Relaxed crystal structures

GaAlTe2 (P-6m2), relaxed in r2SCAN:
{"group": "P-6m2", "cell": {"a": 4.096, "c": 17.78}, "sites": [["Ga", "2g", 0, 0, 0.0685], ["Al", "2h", "1/3", "2/3", 0.4278], ["Te", "2g", 0, 0, 0.3569], ["Te", "2i", "2/3", "1/3", 0.1389]]}
